Relaxed structures: amorphous Hf66Al23Mg11 oxide

A learned potential made each cell by melting and quenching, and DFT then relaxed it at 0 K.

A cell of the glass, with its volume free (Al8Hf23Mg4O62), relaxed in r2SCAN+rVV10:
97
Lattice="10.3127 0 0 0 10.3127 0 0 0 10.3127" pbc="T T T"
O 3.616 4.357 0.072
Mg 1.684 8.748 0.053
O 8.619 0.606 0.302
O 2.047 6.938 0.361
Hf 8.228 7.682 0.427
Hf 7.95 2.553 0.475
O 6.481 4.015 0.628
O 1.18 4.626 0.689
O 9.26 5.966 0.928
O 1.743 1.959 0.965
O 6.47 8.962 1.091
O 4.665 6.934 1.198
Hf 3.15 0.489 1.436
O 4.516 1.99 1.438
O 9.559 3.092 1.446
Al 6.063 5.597 1.418
Hf 2.999 5.688 1.499
O 1.429 9.699 1.704
Hf 7.91 0.008 2.159
Al 0.451 1.992 2.151
O 9.039 8.558 2.173
O 7.297 1.954 2.407
Hf 10.128 4.847 2.396
O 7.073 6.754 2.353
O 4.969 4.756 2.707
O 9.803 0.675 2.771
O 3.954 9.563 2.824
O 1.604 5.669 2.936
Hf 5.297 8.115 2.946
Al 0.218 9.333 3.015
Mg 4.297 2.764 3.221
O 0.864 3.196 3.378
O 2.666 1.298 3.519
O 3.697 6.795 3.595
O 6.837 9.353 3.618
O 9.709 6.414 3.722
O 8.749 4.195 3.965
O 1.561 8.537 4.039
Hf 8.128 7.652 4.096
Al 1.988 6.824 4.193
Hf 7.297 2.811 4.281
Al 4.897 5.467 4.445
O 5.477 1.863 4.513
O 9.376 9.187 4.51
O 6.062 7.001 4.647
Hf 2.918 9.94 4.699
O 3.43 3.667 4.83
Hf 1.733 2.485 5.042
Mg 6.27 0.176 5.225
O 8.126 1.281 5.166
O 5.998 4.207 5.246
O 4.729 9.216 5.174
O 0.752 0.724 5.531
Hf 9.682 5.29 5.491
O 1.385 6.045 5.674
Al 9.393 0.078 5.829
O 8.691 6.956 5.947
O 4.099 6.064 5.993
O 0.341 3.507 6.065
O 3.198 1.295 6.25
Hf 4.721 2.994 6.388
Hf 5.15 7.74 6.548
O 7.193 9.203 6.496
O 2.63 8.964 6.578
O 8.356 4.41 6.824
O 5.673 1.29 7.031
O 9.726 9.097 7.211
Hf 2.647 5.741 7.352
O 6.639 6.806 7.435
Al 8.212 7.888 7.449
Al 1.099 8.671 7.432
O 3.076 3.798 7.587
O 8.728 1.093 7.655
Hf 9.608 2.962 7.699
Hf 3.376 0.159 7.984
O 1.312 7.103 8.118
O 5.072 9.336 8.085
Hf 6.931 0.261 8.171
O 5.672 3.843 8.155
O 0.811 4.617 8.433
Hf 7.213 5.143 8.428
O 4.092 6.977 8.37
O 8.832 6.56 8.679
O 1.57 9.854 8.698
O 0.526 1.97 8.903
O 7.42 8.743 9.047
Mg 9.97 0.08 9.183
O 3.45 1.766 9.208
O 8.524 3.711 9.239
Hf 1.896 3.234 9.602
O 6.437 1.537 9.677
Hf 0.334 6.187 9.707
Hf 5.214 8.059 9.769
Hf 4.979 2.917 9.983
O 10.058 8.327 10.034
O 6.586 6.392 10.096
O 3.701 9.451 10.263

A cell of the glass, with its volume free (Al8Hf23Mg4O62), relaxed in r2SCAN+rVV10:
97
Lattice="10.2627 0 0 0 10.2627 0 0 0 10.2627" pbc="T T T"
O 0.002 8.23 0.186
O 5.977 3.551 0.433
O 1.218 6.025 0.448
O 3.605 2.531 0.484
Hf 2.409 0.861 0.683
O 6.386 5.979 0.731
O 5.846 0.853 0.795
O 1.079 3.339 0.805
Al 1.719 7.883 0.821
O 5.693 8.505 0.795
O 0.592 0.157 1.056
Al 2.284 4.717 1.123
O 8.02 9.359 1.182
O 8.915 2.603 1.341
O 3.025 9.218 1.305
O 8.765 6.429 1.376
Hf 7.785 4.501 1.511
O 4.011 4.933 1.924
Hf 7.102 7.492 1.884
Mg 7.729 1.093 2.047
Hf 4.72 3.07 2.114
Mg 9.817 9.048 2.104
Hf 4.812 9.55 2.268
Al 0.223 3.353 2.364
O 3.748 1.19 2.469
O 1.248 7.894 2.582
O 1.501 4.688 2.802
O 6.548 2.772 2.982
O 9.207 4.418 3.053
O 7.032 5.707 3.243
O 9.147 0.259 3.346
O 1.146 2.064 3.322
O 5.654 7.925 3.288
O 8.596 7.926 3.367
O 6.437 0.209 3.525
Mg 5.047 5.989 3.697
O 3.611 9.345 4.025
O 3.767 3.43 4.1
Hf 2.873 1.044 4.279
Hf 8.829 6.044 4.295
Hf 1.973 8.031 4.362
Al 6.456 1.824 4.537
O 3.172 6.358 4.53
Hf 2.008 4.29 4.648
Hf 7.897 9.371 4.594
O 1.287 10.045 4.743
Hf 10.135 1.283 4.808
O 4.753 1.359 5.136
O 0.282 7.034 5.098
O 0.23 3.529 5.178
O 8.096 1.458 5.263
Mg 4.84 9.692 5.583
O 2.326 2.286 5.798
O 5.321 5.254 5.814
O 7.961 7.446 5.752
O 6.319 3.001 5.879
O 9.349 9.707 6.003
O 8.728 4.979 6.083
Hf 4.332 3.217 6.239
O 6.693 9.775 6.231
Al 3.906 6.304 6.27
O 4.784 7.892 6.298
O 2.811 4.813 6.546
O 3.179 10.027 6.656
Al 9.854 3.612 6.825
O 10.234 1.666 6.898
O 2.07 7.476 6.851
Hf 7.036 4.484 7.01
Hf 10.25 8.033 6.986
Hf 6.651 7.87 7.238
Hf 8.202 0.795 7.322
Hf 1.987 1.121 7.568
O 8.387 3.033 7.808
O 3.654 2.278 7.877
O 4.043 6.408 8.105
Hf 3.533 8.634 8.133
O 0.803 9.537 8.114
O 5.463 3.816 8.228
O 0.659 4.056 8.189
O 6.72 6.093 8.23
O 8.141 8.934 8.28
O 6.476 1.034 8.442
O 10.196 6.634 8.392
Hf 1.969 5.793 8.481
O 5.487 8.778 8.638
O 3.374 0.211 9.252
O 8.922 0.843 9.351
O 1.173 1.52 9.353
Hf 5.038 2.092 9.371
O 2.491 7.67 9.51
Hf 5.154 5.357 9.574
Hf 9.838 2.842 9.681
Al 10.232 9.904 9.7
O 3.176 4.823 9.775
Hf 6.828 9.75 9.848
O 8.961 4.673 10.045
Al 9.774 6.384 10.189

A cell of the glass, with its volume free (Al8Hf23Mg4O62), relaxed in r2SCAN+rVV10:
97
Lattice="10.6265 0 0 0 10.6265 0 0 0 10.6265" pbc="T T T"
O 8.923 0.316 0.064
Hf 5.672 5.81 0.062
O 10.414 5.717 0.279
O 1.99 7.739 0.325
O 6.235 1.397 0.509
O 9.666 8.341 0.714
O 1.039 0.062 0.807
Hf 2.102 5.786 0.835
O 7.654 5.938 0.859
O 5.974 3.92 0.962
Hf 10.093 1.64 1.096
O 3.668 2.046 1.144
O 5.235 7.474 1.194
O 3.959 5.451 1.332
O 3.841 9.747 1.491
O 9.268 3.452 1.732
Al 10.107 4.966 1.821
O 6.942 9.692 1.843
Hf 2.57 0.706 2.115
Mg 7.515 4.197 2.121
O 1.069 2.093 2.234
O 1.18 4.718 2.284
Hf 9.009 9.116 2.43
Hf 4.986 2.671 2.511
Al 5.282 9.858 2.571
O 9.358 0.418 2.688
O 9.9 6.193 3.062
Hf 4.576 6.585 3.072
O 2.671 6.944 3.143
O 4.688 0.745 3.285
O 6.944 2.652 3.291
Al 1.423 3.354 3.439
O 0.175 8.63 3.369
O 4.911 4.55 3.602
O 5.215 8.467 3.622
O 3.095 2.721 3.727
O 8.038 7.95 3.776
O 7.617 5.104 3.882
O 2.075 0.022 4.092
Hf 0.953 6.762 4.122
Mg 9.231 1.469 4.265
O 10.608 2.899 4.42
Al 8.685 6.345 4.417
Al 0.747 9.68 4.688
O 1.799 4.779 4.775
Mg 3.371 1.176 5.065
Hf 7.078 3.611 5.118
Hf 6.482 8.132 5.186
Hf 3.721 4.173 5.296
O 5.064 6.558 5.262
O 10.095 0.027 5.387
O 6.618 10.064 5.445
O 5.29 2.56 5.465
O 10.255 5.917 5.503
O 0.832 8.151 5.745
O 7.914 1.714 5.852
O 8.062 6.906 6.035
Hf 0.066 3.901 6.136
O 8.702 4.083 6.341
O 2.872 2.757 6.413
Hf 6.047 0.98 6.52
O 4.145 0.093 6.578
O 6.332 4.652 6.782
O 3.586 5.228 7.034
Hf 9.906 7.35 7.004
Hf 9.226 0.449 7.105
O 10.409 2.122 7.249
O 5.965 8.142 7.219
O 8.805 9.025 7.167
Hf 5.276 6.228 7.521
O 1.13 4.369 7.73
Al 7.851 4.712 7.846
Al 7.241 9.005 8.013
O 7.284 0.184 8.107
O 5.096 1.821 8.313
Hf 2.991 3.747 8.334
O 9.325 5.682 8.352
Hf 3.713 0.311 8.478
O 0.03 10.608 8.601
Al 0.615 1.649 8.741
O 2.36 1.778 8.829
O 7.714 3.319 8.942
O 6.91 5.981 8.918
O 10.442 7.797 8.888
O 2.517 9.502 9.236
O 4.785 4.363 9.272
O 4.475 6.949 9.326
Mg 0.131 4.505 9.393
O 7.565 8.495 9.644
O 5.113 9.898 9.581
Hf 6.064 2.834 9.789
O 10.598 2.618 10.018
O 2.116 4.605 9.96
Hf 8.785 6.858 10.093
Hf 0.629 9.195 10.102
Hf 3.893 8.501 10.501
Hf 7.084 10.35 10.588
